Relaxed structures: In0.4375Ga0.5625Sb/AlAs0.25Sb0.75 on In0.125Al0.875Sb(001)

Each layer is strained to the substrate's lattice, and an alloy is one quasirandom cell.

A superlattice of the two layers (Al24As6Ga14In10Sb42), relaxed in r2SCAN:
96
Lattice="8.7823 0 0 0 8.7823 0 0 0 36.7102" pbc="T T T"
In 0.013 4.323 0.74
In 8.762 0.06 0.801
Ga 4.378 4.411 0.798
Ga 4.407 8.764 0.893
Sb 6.5 4.382 2.387
Sb 2.28 4.455 2.376
Sb 2.26 8.709 2.423
Sb 6.518 0.012 2.488
Ga 6.564 6.555 3.938
In 2.236 2.209 4.032
Ga 6.526 2.229 3.969
Ga 2.22 6.562 3.958
Sb 8.777 6.503 5.425
Sb 8.658 2.291 5.535
Sb 4.4 6.577 5.504
Sb 4.502 2.197 5.659
Ga 4.422 4.432 7.085
Ga 8.736 4.433 7.085
Ga 4.438 8.733 7.082
In 8.744 8.753 7.102
Sb 2.202 4.396 8.536
Sb 2.31 0.001 8.63
Sb 6.563 4.493 8.653
Sb 6.478 8.68 8.746
In 2.274 2.23 10.312
In 6.526 2.222 10.31
In 2.257 6.558 10.309
Ga 6.519 6.559 10.303
Sb 8.673 6.576 11.797
Sb 0.006 2.203 11.925
Sb 4.499 6.556 12.015
Sb 4.406 2.219 12.141
Ga 4.45 4.429 13.626
In 8.727 4.437 13.581
Ga 4.438 8.74 13.563
In 8.744 8.733 13.552
Sb 2.28 4.515 15.118
Sb 2.291 8.66 15.095
Sb 6.499 8.773 15.23
Sb 6.506 4.398 15.306
In 2.225 2.192 16.658
Ga 2.249 6.593 16.735
Ga 6.544 2.16 16.774
Ga 6.543 6.622 16.796
Sb 0.03 6.619 18.22
Sb 8.727 2.166 18.283
Sb 4.432 2.169 18.368
Sb 4.366 6.613 18.352
Al 8.778 4.411 19.723
Al 4.395 4.383 19.828
Al 0.099 8.767 19.829
Al 4.282 0.01 19.923
As 2.155 0.017 21.297
Sb 2.157 4.381 21.286
Sb 6.624 4.393 21.302
Sb 6.616 8.777 21.294
Al 2.083 2.099 22.741
Al 2.173 6.694 22.691
Al 6.71 2.185 22.818
Al 6.6 6.593 22.804
As 0.022 2.175 24.205
Sb 4.379 2.179 24.176
Sb 0.025 6.6 24.283
Sb 4.361 6.604 24.255
Al 0.018 4.25 25.648
Al 0.003 0.135 25.67
Al 4.375 4.353 25.724
Al 4.389 0.039 25.751
Sb 2.174 0.063 27.228
Sb 6.61 0.06 27.227
Sb 2.175 4.326 27.224
Sb 6.608 4.332 27.223
Al 2.174 6.584 28.64
Al 6.61 6.6 28.669
Al 2.19 2.196 28.834
Al 6.592 2.18 28.852
As 4.37 2.178 30.136
As 0.021 2.18 30.167
Sb 0.019 6.599 30.191
Sb 4.374 6.601 30.157
Al 0.014 4.268 31.547
Al 4.38 4.252 31.52
Al 0.103 0.122 31.611
Al 4.285 0.139 31.592
As 2.201 0.079 33.021
Sb 6.577 0.073 33.011
Sb 6.577 4.317 33.036
Sb 2.209 4.345 33.06
Al 6.551 6.599 34.426
Al 2.231 6.722 34.373
Al 2.13 2.092 34.543
Al 6.67 2.178 34.638
Sb 0.008 6.613 35.827
As 0.031 2.164 35.904
Sb 4.388 6.625 35.997
Sb 4.376 2.162 36.077
